Relaxed surfaces of Zr3C7Ta6SnPb (P3m1)

Miller indices refer to the conventional cell with roughly a = 3.2 Å, c = 28.6 Å. A slab's termination, or an adsorbate's site, needn't be the most stable one. Unless it was free, the lattice is the bulk crystal's, which may come from another functional.

A (0001) slab (7 C, 1 Pb, 1 Sn, 6 Ta and 3 Zr atoms), relaxed in r2SCAN with the first 12 atoms held:
18
Lattice="3.2082 0 0 -1.6041 2.7784 0 0 0 40.5996" pbc="T T F"
Ta 0 1.852 12.702
C 0 0 14.021
Ta 1.604 0.926 15.157
Ta 0 1.852 17.62
C 1.604 0.926 18.822
Ta 0 0 20.083
C 0 1.852 21.358
Zr 1.604 0.926 22.797
C 0 0 24.146
Ta 0 1.852 25.43
C 0 0 26.773
Ta 1.604 0.926 28.015
Pb 0 1.852 7.423
Zr 0 0 10.173
C 1.604 0.926 11.425
C 0 1.852 29.296
Zr 0 0 30.605
Sn 1.604 0.926 33.211

A (10-10) slab (28 C, 4 Pb, 4 Sn, 24 Ta and 12 Zr atoms), relaxed in r2SCAN with the first 36 atoms held:
72
Lattice="3.2082 0 0 0 28.5601 0 0 0 28.8921" pbc="T T F"
Zr 0 0.033 12.131
C 0 3.888 12.131
Ta 0 9.95 12.131
C 0 14.012 12.131
C 0 16.64 12.131
Zr 0 20.494 12.131
Ta 1.604 2.568 13.057
Ta 1.604 7.486 13.057
C 1.604 11.225 13.057
Ta 1.604 15.296 13.057
C 1.604 19.152 13.057
Pb 1.604 25.927 13.057
C 0 1.297 13.983
Ta 0 5.023 13.983
C 0 8.688 13.983
Zr 0 12.663 13.983
Ta 0 17.882 13.983
Sn 0 22.966 13.983
Zr 1.604 0.033 14.909
C 1.604 3.888 14.909
Ta 1.604 9.95 14.909
C 1.604 14.012 14.909
C 1.604 16.64 14.909
Zr 1.604 20.494 14.909
Ta 0 2.568 15.835
Ta 0 7.486 15.835
C 0 11.225 15.835
Ta 0 15.296 15.835
C 0 19.152 15.835
Pb 0 25.927 15.835
C 1.604 1.297 16.761
Ta 1.604 5.023 16.761
C 1.604 8.688 16.761
Zr 1.604 12.663 16.761
Ta 1.604 17.882 16.761
Sn 1.604 22.966 16.761
Ta 1.604 7.358 7.995
Sn 0 22.469 7.965
C 0 8.694 8.485
Ta 0 4.985 8.687
Zr 1.604 20.145 9.335
C 1.604 3.753 9.359
Ta 1.604 9.896 9.548
C 0 11.238 10.235
C 0 18.975 10.261
Ta 0 2.612 10.44
Ta 0 7.45 10.425
Sn 1.604 22.931 10.791
C 1.604 1.232 11.156
Zr 1.604 12.599 11.243
Ta 1.604 5.053 11.256
C 1.604 8.727 11.274
Ta 1.604 17.891 11.402
Ta 0 10.048 17.547
C 0 3.995 17.717
C 0 13.929 17.723
C 0 16.611 17.681
Zr 0 20.396 17.764
Zr 0 28.557 17.778
Ta 1.604 2.591 18.442
C 1.604 11.15 18.584
Ta 1.604 15.246 18.589
C 1.604 19.156 18.668
Pb 1.604 26.007 19.188
Ta 0 17.751 19.394
Zr 0 12.581 19.516
C 0 1.575 19.576
Zr 1.604 0.425 20.547
C 1.604 13.909 20.494
C 1.604 16.673 20.461
Ta 0 15.3 21.04
Pb 0 26.787 22.228

A (10-13) slab (28 C, 4 Pb, 4 Sn, 24 Ta and 12 Zr atoms), relaxed in r2SCAN with the first 44 atoms held:
72
Lattice="3.2082 0 0 1.6041 29.7515 0 0 0 30.5239" pbc="T T F"
C 1.604 28.921 11.989
Zr 1.604 10.859 12.507
Zr 3.208 27.448 12.524
Ta 3.208 7.994 12.635
Sn 3.208 21.528 12.726
Pb 1.604 24.629 12.666
Ta 1.604 5.37 12.834
Zr 1.604 18.895 12.922
Ta 3.208 2.747 13.033
C 3.208 17.347 13.436
C 1.604 1.397 13.604
C 3.208 11.894 13.774
C 1.604 8.959 13.882
Ta 1.604 15.868 13.969
C 3.208 6.265 14.06
Ta 1.604 29.622 14.124
C 3.208 14.417 14.51
C 3.208 28.143 14.657
Ta 1.604 12.868 15.022
Zr 3.208 10.08 15.174
Zr 1.604 26.669 15.191
Ta 1.604 7.216 15.303
Pb 3.208 23.851 15.334
Sn 1.604 20.749 15.393
Ta 3.208 4.592 15.501
Zr 3.208 18.117 15.59
Ta 1.604 1.968 15.701
C 1.604 16.569 16.103
C 3.208 0.619 16.271
C 1.604 11.116 16.441
C 3.208 8.181 16.549
Ta 3.208 15.09 16.636
C 1.604 5.486 16.727
Ta 3.208 28.844 16.791
C 1.604 13.638 17.177
C 1.604 27.364 17.324
Ta 3.208 12.089 17.69
Zr 1.604 9.302 17.841
Zr 3.208 25.891 17.858
Ta 3.208 6.437 17.97
Pb 1.604 23.072 18.001
Sn 3.208 19.971 18.06
Zr 1.604 17.338 18.257
C 3.208 15.79 18.77
Ta 1.604 6.746 7.918
Ta 3.208 4.265 7.985
C 1.604 2.902 8.268
C 3.208 7.855 8.789
Ta 3.208 1.501 8.976
C 3.208 29.741 9.238
Pb 3.208 25.548 9.758
Zr 1.604 28.33 9.787
Ta 1.604 8.7 10.157
Ta 3.208 6.098 10.289
Ta 1.604 3.532 10.48
C 3.208 2.14 10.987
C 3.208 9.802 11.174
Ta 1.604 0.651 11.508
C 1.604 7.07 11.469
C 3.208 10.232 19.118
C 1.604 7.255 19.223
Ta 1.604 14.354 19.2
C 3.208 12.839 19.789
Ta 1.604 11.252 20.3
Zr 3.208 8.429 20.471
Sn 1.604 19.116 20.859
Zr 3.208 16.409 20.979
C 1.604 14.974 21.472
Ta 3.208 13.432 21.744
C 1.604 9.445 21.765
C 1.604 12.106 22.484
Ta 3.208 10.633 22.671

A (10-12) slab (28 C, 4 Pb, 4 Sn, 24 Ta and 12 Zr atoms), relaxed in r2SCAN with the first 42 atoms held:
72
Lattice="3.2082 0 0 0 29.0956 0 0 0 30.128" pbc="T T F"
Zr 1.604 19.586 11.803
Ta 1.604 1.283 12.015
Zr 1.604 11.546 12.125
Ta 0 8.705 12.516
C 0 18.092 12.455
C 0 28.954 12.682
Ta 1.604 6.11 12.955
Ta 1.604 16.668 13.122
C 0 12.693 13.292
Zr 1.604 27.536 13.349
Ta 0 3.516 13.393
C 1.604 9.78 13.669
Pb 0 24.742 13.749
C 0 15.272 13.794
C 1.604 2.224 14.086
C 0 7.113 14.093
Sn 1.604 21.659 14.093
Ta 1.604 13.777 14.446
Zr 0 19.056 14.53
Ta 0 0.752 14.743
Zr 0 11.015 14.852
Ta 1.604 8.175 15.243
C 1.604 17.561 15.183
C 1.604 28.423 15.409
Ta 0 5.58 15.682
Ta 0 16.137 15.849
C 1.604 12.162 16.019
Ta 1.604 2.985 16.121
Zr 0 27.005 16.076
C 0 9.249 16.396
C 1.604 14.742 16.521
Pb 1.604 24.211 16.476
C 0 1.694 16.813
C 1.604 6.583 16.82
Sn 0 21.129 16.82
Ta 0 13.246 17.173
Zr 1.604 18.525 17.257
Ta 1.604 0.222 17.47
Zr 1.604 10.485 17.58
C 0 17.031 17.91
Ta 0 7.644 17.97
C 0 27.893 18.136
Ta 1.604 7.023 7.935
Ta 0 4.553 8.218
C 1.604 3.22 8.627
C 0 8.207 8.7
Ta 0 1.885 9.453
C 1.604 0.397 9.857
Ta 1.604 9.177 9.982
Ta 0 6.596 10.354
Zr 0 28.131 10.543
Pb 1.604 25.371 10.707
Ta 1.604 4.059 10.766
C 0 10.368 10.895
Sn 0 22.181 11.246
C 0 2.723 11.397
C 1.604 7.676 11.439
Ta 1.604 15.638 18.469
C 0 11.53 18.766
Zr 1.604 26.493 18.759
C 1.604 8.575 19.144
C 0 14.189 19.196
Pb 0 23.75 19.524
Sn 1.604 20.514 19.726
Ta 1.604 12.657 19.849
Zr 0 17.87 20.05
Zr 0 9.86 20.279
C 1.604 16.477 20.667
Ta 0 14.967 21.084
C 1.604 10.992 21.477
C 1.604 13.713 21.942
Ta 0 12.261 22.264

A (10-11) slab (28 C, 4 Pb, 4 Sn, 24 Ta and 12 Zr atoms), relaxed in r2SCAN with the first 39 atoms held:
72
Lattice="3.2082 0 0 1.6041 28.6949 0 0 0 29.5831" pbc="T T F"
C 3.208 3.332 11.761
Pb 3.208 25.446 12.051
Ta 1.604 17.349 12.194
Ta 3.208 9.365 12.347
Ta 1.604 1.929 12.555
C 3.208 13.408 12.741
Sn 1.604 22.41 12.686
Ta 1.604 6.823 13.031
C 3.208 16.024 12.995
C 3.208 0.574 13.353
C 1.604 10.544 13.393
Zr 3.208 19.86 13.368
Ta 3.208 4.282 13.714
Ta 1.604 14.597 13.787
C 3.208 7.93 14.069
C 1.604 18.434 14.16
Zr 3.208 27.92 14.153
C 1.604 3.063 14.526
Zr 3.208 11.886 14.454
Pb 1.604 25.177 14.816
Ta 3.208 17.08 14.959
Ta 1.604 9.096 15.113
Ta 3.208 1.66 15.32
C 1.604 13.139 15.506
Sn 3.208 22.141 15.451
Ta 3.208 6.554 15.796
C 1.604 15.755 15.761
C 1.604 0.305 16.119
Zr 1.604 19.591 16.134
C 3.208 10.275 16.158
Ta 1.604 4.013 16.479
Ta 3.208 14.328 16.552
C 1.604 7.661 16.834
C 3.208 18.165 16.926
Zr 1.604 27.651 16.918
Zr 1.604 11.617 17.219
C 3.208 2.794 17.291
Pb 3.208 24.908 17.582
Ta 1.604 16.811 17.724
Ta 1.604 7.225 7.955
Ta 3.208 4.799 8.44
C 3.208 8.49 8.592
C 1.604 3.51 8.984
Ta 1.604 9.572 9.773
Ta 3.208 2.266 9.938
Sn 3.208 22.565 9.853
Ta 3.208 7.054 10.398
C 1.604 0.817 10.495
C 3.208 10.838 10.588
Zr 1.604 19.978 10.625
Ta 1.604 4.584 11.017
C 3.208 18.576 11.279
Zr 1.604 28.235 11.318
C 1.604 8.233 11.374
Zr 1.604 12.088 11.722
Ta 3.208 8.935 17.747
Ta 1.604 1.365 17.944
C 3.208 12.775 18.301
C 3.208 15.446 18.515
Sn 1.604 21.843 18.756
C 3.208 0.189 18.937
C 1.604 9.927 18.887
Zr 3.208 19.202 19.005
Ta 1.604 13.997 19.291
Zr 3.208 27.523 19.649
C 1.604 17.863 19.753
Zr 3.208 11.254 19.953
Ta 3.208 16.401 20.335
Pb 1.604 24.831 20.558
C 1.604 12.478 21.056
C 1.604 15.227 21.294
Ta 3.208 13.806 21.736

A (10-11) slab (42 C, 6 Pb, 6 Sn, 36 Ta and 18 Zr atoms), relaxed in r2SCAN with the first 39 atoms held:
108
Lattice="3.2082 0 0 1.6041 28.6949 0 0 0 35.1138" pbc="T T F"
C 1.604 3.063 14.526
Pb 1.604 25.177 14.816
Ta 3.208 17.08 14.959
Ta 1.604 9.096 15.113
Ta 3.208 1.66 15.32
C 1.604 13.139 15.506
Sn 3.208 22.141 15.451
Ta 3.208 6.554 15.796
C 1.604 15.755 15.761
C 1.604 0.305 16.119
Zr 1.604 19.591 16.134
C 3.208 10.275 16.158
Ta 1.604 4.013 16.479
Ta 3.208 14.328 16.552
C 1.604 7.661 16.834
C 3.208 18.165 16.926
Zr 1.604 27.651 16.918
Zr 1.604 11.617 17.219
C 3.208 2.794 17.291
Pb 3.208 24.908 17.582
Ta 1.604 16.811 17.724
Ta 3.208 8.827 17.878
Ta 1.604 1.391 18.085
Sn 1.604 21.872 18.217
C 3.208 12.87 18.272
C 3.208 15.485 18.526
Ta 1.604 6.285 18.561
C 3.208 0.036 18.884
C 1.604 10.006 18.923
Zr 3.208 19.322 18.899
Ta 3.208 3.744 19.245
Ta 1.604 14.059 19.318
C 3.208 7.392 19.6
C 1.604 17.896 19.691
Zr 3.208 27.382 19.683
Zr 3.208 11.348 19.985
C 1.604 2.524 20.057
Pb 1.604 24.639 20.347
Ta 3.208 16.542 20.49
Ta 1.604 7.177 8.06
Ta 3.208 4.766 8.491
C 3.208 8.453 8.678
C 1.604 3.485 9.033
Sn 3.208 22.491 9.667
Ta 1.604 9.547 9.849
Ta 3.208 2.248 9.991
C 1.604 0.808 10.527
Ta 3.208 7.029 10.495
C 3.208 10.818 10.627
Zr 1.604 19.95 10.605
Ta 1.604 4.562 11.06
Pb 3.208 25.41 11.301
Zr 1.604 28.178 11.273
C 3.208 18.624 11.353
C 1.604 8.236 11.454
Zr 1.604 12.095 11.725
C 3.208 3.269 11.829
Ta 1.604 17.402 12.369
Ta 3.208 9.376 12.46
Sn 1.604 22.505 12.479
Ta 1.604 1.891 12.618
C 3.208 13.402 12.711
C 3.208 16.036 12.968
Ta 1.604 6.826 13.097
C 3.208 0.515 13.328
C 1.604 10.595 13.406
Zr 3.208 19.938 13.35
Ta 3.208 4.284 13.724
Ta 1.604 14.616 13.718
C 3.208 7.941 14.117
Zr 3.208 27.872 14.126
C 1.604 18.458 14.156
Zr 3.208 11.907 14.494
Ta 1.604 8.561 20.555
Ta 3.208 1.105 20.81
C 1.604 12.594 21.036
Sn 3.208 21.646 21.2
Ta 3.208 6.044 21.311
C 1.604 15.188 21.284
C 3.208 9.714 21.682
Zr 1.604 19.044 21.707
C 3.208 28.47 21.67
Ta 1.604 3.454 21.928
Ta 3.208 13.749 22.114
C 1.604 7.051 22.333
C 3.208 17.624 22.497
Zr 1.604 27.064 22.521
Zr 1.604 11.058 22.698
C 3.208 2.344 22.805
Ta 3.208 8.372 23.25
Ta 1.604 16.265 23.154
Ta 1.604 0.888 23.447
Pb 3.208 24.368 23.638
C 3.208 12.203 23.811
C 3.208 14.892 24.018
Sn 1.604 21.239 24.113
C 1.604 9.346 24.38
C 1.604 28.454 24.473
Zr 3.208 18.624 24.554
Ta 1.604 13.423 24.799
C 1.604 17.291 25.276
Zr 3.208 27.186 25.305
Zr 3.208 10.681 25.446
Ta 3.208 15.823 25.831
C 1.604 11.903 26.559
Pb 1.604 24.722 26.671
C 1.604 14.653 26.792
Ta 3.208 13.227 27.237

A (01-11) slab (28 C, 4 Pb, 4 Sn, 24 Ta and 12 Zr atoms), relaxed in r2SCAN with the first 44 atoms held:
72
Lattice="3.2082 0 0 -1.6041 28.6949 0 0 0 30.3838" pbc="T T F"
C 0 17.1 11.8
Ta 1.604 5.448 12.003
C 0 14.484 12.054
C 1.604 1.74 12.364
Ta 0 10.441 12.448
C 1.604 19.69 12.478
Ta 1.604 15.852 12.852
C 0 4.408 13.034
Sn 0 23.576 13.031
C 1.604 11.8 13.246
Zr 0 0.57 13.408
Ta 0 18.515 13.523
Ta 1.604 8.079 13.608
Zr 0 13.321 14.028
Ta 1.604 3.184 14.084
Zr 1.604 21.205 14.192
C 0 9.365 14.413
C 1.604 17.369 14.565
Pb 0 26.702 14.588
Ta 0 5.717 14.768
C 1.604 14.753 14.82
C 0 2.009 15.129
Ta 1.604 10.71 15.213
C 0 19.959 15.244
Ta 0 16.121 15.617
C 1.604 4.677 15.8
Sn 1.604 23.845 15.796
C 0 12.069 16.011
Zr 1.604 0.839 16.173
Ta 1.604 18.784 16.288
Ta 0 8.348 16.373
Ta 0 3.453 16.849
Zr 1.604 13.59 16.794
Zr 0 21.474 16.957
C 1.604 9.634 17.179
C 0 17.638 17.33
Pb 1.604 26.971 17.353
Ta 1.604 5.986 17.533
C 0 15.022 17.585
C 1.604 2.278 17.894
Ta 0 10.979 17.978
C 1.604 20.228 18.009
Ta 1.604 16.39 18.382
C 0 4.946 18.565
Sn 0 22.332 6.928
Ta 1.604 7.426 8.619
Zr 1.604 20.207 8.601
C 0 8.82 8.957
Ta 0 5.128 9.466
C 0 19.2 9.69
Sn 1.604 23.133 9.651
Ta 1.604 10.122 9.885
C 1.604 3.973 10.257
C 0 11.534 10.438
Ta 0 7.775 11.007
Ta 1.604 18.268 10.958
Zr 1.604 12.989 11.303
Zr 0 20.938 11.342
Ta 0 2.979 11.475
C 1.604 9.135 11.716
C 1.604 12.234 18.82
Ta 0 18.962 18.906
Zr 0 1.081 19.033
Ta 1.604 3.697 19.45
Zr 0 13.819 19.526
C 1.604 17.988 20.089
C 1.604 15.231 20.385
C 0 2.802 20.689
Pb 0 27.417 20.747
Ta 0 16.672 20.799
Zr 1.604 1.768 21.772
Pb 1.604 28.462 23.692
